Relaxed surfaces of Mg2NbN3 (C2/c)

Miller indices refer to the conventional cell with roughly a = 9.5 Å, b = 6.2 Å, c = 5.7 Å, beta = 117.9°. A slab's termination, or an adsorbate's site, needn't be the most stable one. Unless it was free, the lattice is the bulk crystal's, which may come from another functional.

A (20-1) slab (12 Mg, 18 N and 6 Nb atoms), relaxed in r2SCAN:
36
Lattice="6.1534 0 0 -3.0767 5.4533 0 0 0 25.8346" pbc="T T F"
N 3.707 0.884 7.379
Mg 2.626 2.719 7.435
Mg -0.536 4.583 7.44
N 3.506 4.647 7.384
N 0.428 2.609 7.499
Nb 5.619 0.862 7.569
Mg 3.549 0.946 9.638
N -0.456 0.984 9.59
N 2.476 2.742 9.638
Nb 0.566 2.766 9.597
Mg 3.595 4.51 9.618
N -0.411 4.486 9.68
Mg 5.654 0.882 11.804
N 0.422 2.787 11.764
Mg 2.574 2.763 11.833
N -2.461 4.548 11.818
Nb -0.549 4.539 11.834
N 3.499 0.841 11.876
Nb 3.626 0.915 14.001
N 5.538 0.905 14.016
Mg 0.503 2.69 14.002
Mg -2.577 4.571 14.03
N -0.422 4.613 13.958
N 2.655 2.666 14.071
Mg -0.518 0.943 16.216
N 3.488 0.967 16.154
N 0.6 2.711 16.197
Nb 2.511 2.688 16.238
Mg -0.472 4.508 16.197
N 3.533 4.469 16.245
N 2.649 2.845 18.335
Nb -2.542 4.592 18.266
Mg 3.612 0.87 18.394
Mg 0.451 2.734 18.399
N -0.43 0.806 18.451
N -0.631 4.569 18.456
